Relaxed surfaces of SrFe2O4 (P21)

Miller indices refer to the conventional cell with roughly a = 8.5 Å, b = 9.2 Å, c = 5.4 Å, beta = 95.0°. A slab's termination, or an adsorbate's site, needn't be the most stable one. Unless it was free, the lattice is the bulk crystal's, which may come from another functional.

A (100) slab (16 Fe, 32 O and 8 Sr atoms), relaxed in r2SCAN+U:
56
Lattice="5.4189 0 0 0 9.0437 0 0 0 32.5563" pbc="T T F"
O 2.718 0.063 8.331
Sr 0.259 8.899 8.527
O 4.45 6.779 8.989
Fe 2.925 1.478 9.601
O 3.787 3.099 9.741
Fe 3.119 7.782 9.849
O 1.149 1.589 10.155
O 1.335 7.587 10.448
O 4.056 0.251 10.51
Fe 0.029 6.247 10.467
Fe 5.416 2.975 10.592
O 0.801 4.627 10.843
O 3.995 6.735 11.697
Sr 2.95 4.364 12.105
Sr 0.343 0.11 12.213
O 4.887 2.474 12.334
O 2.576 0.045 13.359
Fe 3.347 7.402 13.38
O 2.146 6.08 13.886
Fe 0.04 3.037 13.998
O 1.918 3.023 14.066
O 4.695 4.733 14.058
O 4.931 7.705 14.392
Fe 2.765 1.422 14.588
Fe 0.44 6.086 14.616
O 4.486 1.935 15.151
Sr 3.036 4.526 15.965
O 2.001 0.948 16.213
O 0.768 5.47 16.348
Sr 5.152 0.004 16.595
O 3.702 6.457 17.41
Fe 2.329 1.565 17.945
Fe 0.004 5.944 17.973
O 3.256 3.183 18.168
O 3.493 0.211 18.503
O 0.851 7.545 18.496
Fe 2.729 7.56 18.563
O 0.623 1.558 18.675
Fe 4.841 2.881 19.181
O 0.192 4.567 19.203
O 3.301 6.997 20.227
Sr 2.426 4.632 20.347
Sr 5.238 8.887 20.456
O 4.192 2.214 20.863
O 1.968 0.106 21.717
Fe 2.772 7.497 21.969
Fe 2.74 1.726 22.094
O 1.434 3.066 22.112
O 4.13 4.774 22.05
O 1.619 6.111 22.405
Fe 5.068 3.261 22.71
O 4.401 7.621 22.82
Fe 5.263 6 22.96
O 3.738 2.258 23.571
Sr 2.51 4.378 24.032
O 0.051 4.585 24.228

A (110) slab (16 Fe, 32 O and 8 Sr atoms), relaxed in r2SCAN+U with the first 25 atoms held:
56
Lattice="5.4189 0 0 -0.6623 12.403 0 0 0 26.9737" pbc="T T F"
Fe 0.067 12.169 11.116
O 1.939 12.31 11.147
O 1.391 3.244 11.211
O 1.493 6.27 11.32
O 4.353 4.72 11.361
Sr 3.7 2.311 11.531
Fe 3.365 6.293 11.462
Sr 0.364 8.595 11.743
Fe 0.684 4.739 12.056
O 2.462 9.64 12.644
Fe 2.748 11.478 12.629
O 4.498 12.17 12.692
O 3.913 7.035 13.085
O 0.97 4.607 13.889
Fe 3.291 8.588 13.927
O 3.946 2.755 14.019
O 2.041 12.226 14.174
O 4.905 9.393 14.484
Fe 0.141 3.26 14.858
Fe 3.014 1.462 15.013
Sr 3.068 5.44 14.989
Sr -0.268 11.848 15.085
O 2.146 7.87 15.203
O 1.286 1.942 15.494
Fe 0.418 8.319 15.711
O 4.614 8.695 7.821
O 1.107 11.365 7.924
O 3.053 5.908 8.406
O 0.042 3.971 8.621
Fe 0.414 9.892 8.631
Sr 0.598 6.406 8.789
Fe 3.323 7.898 8.795
Sr 3.114 12.021 8.84
Fe 3.671 4.227 8.855
O 2.838 2.599 8.986
O 1.682 8.594 9.267
Fe 1.026 2.63 9.497
O 0.003 1.143 9.996
O -0.448 10.577 10.247
O 4.29 7.412 10.311
O 4.783 6.841 16.123
O 4.134 0.843 16.404
O 4.766 3.999 16.5
O 3.723 10.307 16.856
O 2.005 5.563 17.233
Fe 0.138 5.575 17.284
O 0.995 11.896 17.365
Fe 2.859 11.858 17.525
Sr 3.059 7.929 17.614
O 0.642 8.942 17.551
Sr 0.509 1.697 18.018
Fe -0.187 10.594 18.024
Fe 3.232 4.347 18.086
O 2.562 2.811 18.594
O 4.428 5.656 18.733
O 4.128 11.849 18.937

A (10-1) slab (24 Fe, 48 O and 12 Sr atoms), relaxed in r2SCAN+U with the first 33 atoms held:
84
Lattice="9.0437 0 0 0 9.7299 0 0 0 29.3959" pbc="T T F"
Sr 0.064 0.318 12.241
O 2.629 3.574 12.427
Sr 4.501 5.223 12.602
O 5.992 7.439 12.585
Fe 6.086 1.631 12.722
O 2.961 7.41 12.806
Fe 7.612 6.598 13.042
O 4.441 1.038 13.339
O 8.962 7.825 13.401
Fe 3.091 2.265 13.699
O 7.483 1.454 13.935
Fe 1.564 7.232 14.019
Sr 9.023 3.64 14.139
O 1.47 1.424 14.155
O 7.15 5.289 14.313
Sr 4.586 8.545 14.499
O 1.359 5.608 14.959
O 4.366 6.086 15.028
O 3.602 3.349 15.117
O 2.12 8.391 15.381
Fe 1.551 0.405 15.73
Fe 2.981 5.014 15.693
Fe 6.073 5.809 15.738
Fe 7.503 1.201 15.774
O 6.641 7.553 16.087
O 8.888 0.128 16.44
O 8.124 2.865 16.351
O 5.88 0.606 16.509
Sr 0.064 7.399 16.969
O 2.629 0.925 17.155
Sr 4.501 2.574 17.329
O 5.992 4.79 17.312
Fe 6.086 8.712 17.449
O 2.382 6.503 7.99
Sr 4.18 8.064 8.127
O 2.935 0.254 8.265
Fe 6.036 3.356 8.307
O 8.8 0.363 8.547
O 6.002 1.519 8.465
O 4.334 3.861 8.556
Fe 3.029 5.156 9.018
O 7.354 4.283 9.114
Fe 1.422 0.117 9.231
Fe 7.176 0.263 9.216
Sr 0.005 6.407 9.246
O 6.629 8.156 9.278
O 1.462 4.457 9.755
Sr 4.043 1.628 9.97
O 3.842 6.207 10.383
O 1.208 8.291 10.383
O 1.72 1.396 10.63
O 4.192 8.958 10.574
Fe 7.423 3.984 10.971
Fe 2.87 7.695 10.999
Fe 5.895 8.407 11.008
Fe 1.379 3.183 11.054
O 6.749 0.421 11.262
O 8.004 5.664 11.495
O 8.724 2.915 11.777
O 5.852 3.238 11.759
O 2.887 4.733 17.588
Fe 7.617 3.952 17.751
O 4.475 8.168 18.205
Fe 3.027 9.262 18.367
O 8.893 5.15 18.52
O 1.464 8.289 18.504
O 7.503 8.665 18.635
O 7.085 2.5 18.729
Sr 8.95 0.956 18.865
Fe 1.634 4.702 18.974
Sr 4.768 5.849 19.512
O 4.437 2.179 19.789
O 1.516 2.962 19.785
O 2.193 6.047 20.204
Fe 1.588 7.834 20.307
O 2.525 9.721 20.276
Fe 2.797 1.812 20.369
Fe 6.248 2.357 20.394
Fe 7.258 8.637 20.542
O 6.28 7.131 20.799
O 7.172 0.766 20.865
O 6.256 4.114 20.873
Sr 8.052 5.585 21.003
O 8.995 7.936 21.051

A (20-1) slab (24 Fe, 48 O and 12 Sr atoms), relaxed in r2SCAN+U with the first 30 atoms held:
84
Lattice="9.0437 0 0 0 13.251 0 0 0 25.453" pbc="T T F"
O 2.12 7.143 10.811
O 6.641 6.108 11.171
O 5.992 3.09 11.331
Sr 9.023 12.238 11.426
Fe 7.612 2.141 11.457
O 2.961 2.983 11.526
Fe 1.551 8.647 11.759
Sr 0.064 5.65 11.94
Fe 7.503 9.375 12.084
O 7.15 0.465 12.178
O 8.962 3.159 12.231
O 3.602 11.617 12.237
O 8.888 8.135 12.324
Fe 1.564 2.385 12.596
O 5.88 8.558 12.558
O 1.359 0.532 12.895
Fe 6.086 6.705 12.857
O 4.366 0.955 13.129
O 4.441 5.93 13.222
O 8.124 10.724 13.216
O 2.629 8.625 13.275
Fe 2.981 12.966 13.369
Sr 4.586 3.44 13.513
Fe 6.073 0.442 13.694
O 7.483 6.106 13.927
Fe 3.091 6.948 13.996
Sr 4.501 10.103 14.027
O 1.47 6 14.122
O 2.12 2.982 14.282
O 6.641 1.947 14.642
O 0.154 0.944 7.558
O 2.092 7.868 8.083
Sr 8.358 3.256 8.273
O 7.383 11.694 8.326
Fe 7.688 0.281 8.479
Sr 0.315 9.534 8.583
O 6.299 8.454 8.673
O 6.451 1.559 8.791
O 6.874 5.072 8.754
O 2.699 2.271 8.865
Fe 1.399 0.944 8.966
Fe 1.392 6.575 9.149
Fe 6.348 10.37 9.154
Fe 7.063 6.868 9.313
O 8.778 7.343 9.426
O 1.041 4.721 9.467
Sr 4.01 8.05 9.475
O 4.559 10.53 9.592
O 4.085 5.075 9.711
O 2.322 12.801 9.781
Fe 2.675 3.87 9.869
O 8.812 1.201 10.094
Fe 5.771 4.619 10.226
Sr 4.508 1.21 10.349
O 7.669 10.226 10.472
Fe 3.123 11.275 10.491
O 1.646 10.094 10.559
Sr 8.88 8.017 14.868
O 2.875 11.9 14.905
O 6.05 12.2 14.861
Fe 7.548 11.075 14.969
Fe 1.321 4.489 15.218
O 4.096 7.823 15.495
Fe 7.264 5.198 15.577
O 6.731 9.475 15.572
O 4.239 1.857 15.895
O 8.704 4.11 15.851
O 5.684 4.291 15.95
O 9.001 11.69 15.953
Fe 1.709 11.055 16.102
Sr 8.607 0.883 16.185
Fe 2.56 2.408 16.214
O 1.518 9.109 16.21
Fe 5.94 2.426 16.296
Fe 5.818 8.181 16.528
O 2.536 4.31 16.642
O 6.955 6.749 16.663
Sr 4.43 12.915 16.844
O 1.801 0.977 16.948
Fe 3.189 8.939 17.04
Sr 4.353 5.652 17.327
O 3.253 10.778 17.282
O 6.524 1.131 17.4
O 4.557 8.071 17.967
